Relaxed structures: P4/nmm HfSiS(001) on Pmc21 ScAlN2(010) [wurtzite (10-10)]

4 cells of HfSiS(001) on 3 of ScAlN2(010), with [110] along [001]; the film is strained by +0.2% and −0.7% in the plane and +0.4% along its normal. The learned potential PET-MAD placed the film on the substrate, for up to three pairs of terminations. DFT then relaxed up to 6 Å on each side of the interface, with the rest of the substrate held and the rest of the film rigid, and the same atoms of each slab alone.

The interface (24 Al, 16 Hf, 48 N, 16 S, 24 Sc and 16 Si atoms), relaxed in r2SCAN+rVV10:
144
Lattice="0 4.9339 0 -9.9652 0 0 0 0 51.2" pbc="T T F"
N -6.65 2.862 6.549
N -3.328 2.862 6.549
N -0.006 2.862 6.549
Sc -6.649 4.903 6.524
Sc -3.328 4.903 6.524
Sc -0.006 4.903 6.524
Al -8.311 2.433 7.386
Al -4.989 2.433 7.386
Al -1.668 2.433 7.386
N -8.311 0.511 7.53
N -4.989 0.511 7.53
N -1.667 0.511 7.53
N -8.31 2.97 9.2
N -4.988 2.97 9.2
N -1.666 2.97 9.2
Al -8.309 4.844 9.32
Al -4.988 4.844 9.32
Al -1.666 4.844 9.32
N -6.648 0.309 10.225
N -3.326 0.309 10.225
N -0.005 0.309 10.225
Sc -6.647 2.473 10.272
Sc -3.325 2.473 10.272
Sc -0.004 2.473 10.272
Sc -6.644 0.003 12.341
Sc -3.322 0.003 12.341
Sc 0 0.003 12.341
N -6.644 2.775 12.389
N -3.322 2.775 12.389
N 0 2.775 12.389
Al -8.304 2.375 13.316
Al -4.983 2.375 13.316
Al -1.661 2.375 13.316
N -8.304 0.497 13.435
N -4.983 0.497 13.435
N -1.661 0.497 13.435
N -8.304 2.964 15.088
N -4.983 2.964 15.088
N -1.661 2.964 15.088
Al -8.304 4.842 15.206
Al -4.983 4.842 15.206
Al -1.661 4.842 15.206
N -6.644 0.308 16.134
N -3.322 0.308 16.134
N 0 0.308 16.134
Sc -6.644 2.47 16.181
Sc -3.322 2.47 16.181
Sc 0 2.47 16.181
Sc -6.644 0.003 18.257
Sc -3.322 0.003 18.257
Sc 0 0.003 18.257
N -6.644 2.775 18.305
N -3.322 2.775 18.305
N 0 2.775 18.305
Al -8.304 2.375 19.232
Al -4.983 2.375 19.232
Al -1.661 2.375 19.232
N -8.304 0.497 19.351
N -4.983 0.497 19.351
N -1.661 0.497 19.351
N -8.304 2.964 21.003
N -4.983 2.964 21.003
N -1.661 2.964 21.003
Al -8.304 4.842 21.122
Al -4.983 4.842 21.122
Al -1.661 4.842 21.122
N -6.644 0.308 22.049
N -3.322 0.308 22.049
N 0 0.308 22.049
Sc -6.644 2.47 22.097
Sc -3.322 2.47 22.097
Sc 0 2.47 22.097
Sc -6.632 0.008 24.163
Sc -3.334 0.008 24.163
Sc 0 0.002 24.16
N -6.635 2.787 24.216
N -3.331 2.787 24.216
N 0 2.779 24.215
Al -8.296 2.376 25.128
Al -1.67 2.376 25.128
N -8.296 0.498 25.216
N -1.67 0.498 25.216
Al -4.983 2.393 25.156
N -4.983 0.516 25.256
N -8.293 2.963 26.914
N -4.983 3.007 26.947
N -1.673 2.963 26.914
Al -8.29 4.867 27.008
Al -1.676 4.867 27.008
Al -4.983 4.916 27.057
N -6.667 0.444 27.85
N -3.299 0.444 27.85
N -0.001 0.353 27.771
Sc -0.001 2.408 27.937
Sc -6.645 2.49 28.005
Sc -3.321 2.49 28.005
S -7.471 3.644 30.443
S -2.491 3.644 30.443
S -9.963 1.33 30.503
S -4.981 1.316 30.461
Hf -7.467 1.242 31.47
Hf -2.494 1.242 31.47
Hf -9.963 3.713 31.492
Hf -4.981 3.71 31.492
Si -8.716 0.019 33.6
Si -6.224 0.017 33.598
Si -3.738 0.017 33.598
Si -1.246 0.019 33.6
Si -8.715 2.483 33.603
Si -6.228 2.484 33.601
Si -3.734 2.484 33.601
Si -1.247 2.483 33.603
Hf -9.963 1.252 35.764
Hf -4.981 1.252 35.764
Hf -7.472 3.719 35.764
Hf -2.49 3.719 35.764
S -7.472 1.252 36.66
S -2.49 1.252 36.66
S -9.963 3.719 36.66
S -4.981 3.719 36.66
S -9.964 1.252 38.605
S -4.981 1.252 38.605
S -7.473 3.719 38.605
S -2.49 3.719 38.605
Hf -7.472 1.251 39.502
Hf -2.49 1.251 39.502
Hf -9.964 3.718 39.502
Hf -4.981 3.718 39.502
Si -8.719 0.019 41.631
Si -6.226 0.019 41.632
Si -3.736 0.019 41.631
Si -1.244 0.019 41.632
Si -8.717 2.486 41.632
Si -6.228 2.486 41.631
Si -3.735 2.486 41.632
Si -1.245 2.486 41.631
Hf -9.963 1.253 43.751
Hf -4.981 1.253 43.751
Hf -7.472 3.72 43.751
Hf -2.49 3.72 43.751
S -7.473 1.253 44.735
S -2.491 1.253 44.735
S -4.982 3.72 44.735
S 0.001 3.72 44.735

The strained slab of P4/nmm HfSiS(001) alone (16 Hf, 16 S and 16 Si atoms), relaxed in r2SCAN+rVV10:
48
Lattice="0 4.9339 0 -9.9652 0 0 0 0 28" pbc="T T F"
S -9.963 1.282 6.824
S -4.98 1.282 6.824
S -7.472 3.749 6.824
S -2.489 3.749 6.824
Hf -7.471 1.283 7.832
Hf -2.489 1.283 7.832
Hf -9.963 3.75 7.832
Hf -4.98 3.75 7.832
Si -8.717 0.049 9.965
Si -6.226 0.049 9.965
Si -3.735 0.049 9.965
Si -1.243 0.049 9.965
Si -8.717 2.516 9.965
Si -6.226 2.516 9.965
Si -3.735 2.516 9.965
Si -1.243 2.516 9.965
Hf -9.963 1.283 12.129
Hf -4.98 1.283 12.129
Hf -7.471 3.75 12.129
Hf -2.489 3.75 12.129
S -7.472 1.283 13.025
S -2.489 1.283 13.025
S -9.963 3.75 13.025
S -4.98 3.75 13.025
S -9.963 1.283 14.97
S -4.981 1.283 14.97
S -7.472 3.75 14.97
S -2.489 3.75 14.97
Hf -7.472 1.282 15.866
Hf -2.489 1.282 15.866
Hf -9.963 3.749 15.866
Hf -4.98 3.749 15.866
Si -8.718 0.05 17.995
Si -6.226 0.051 17.996
Si -3.736 0.05 17.995
Si -1.243 0.051 17.996
Si -8.717 2.518 17.996
Si -6.227 2.517 17.995
Si -3.734 2.518 17.996
Si -1.244 2.517 17.995
Hf -9.963 1.284 20.116
Hf -4.98 1.284 20.116
Hf -7.471 3.751 20.116
Hf -2.489 3.751 20.116
S -7.473 1.284 21.1
S -2.49 1.284 21.1
S -9.964 3.751 21.1
S -4.981 3.751 21.1
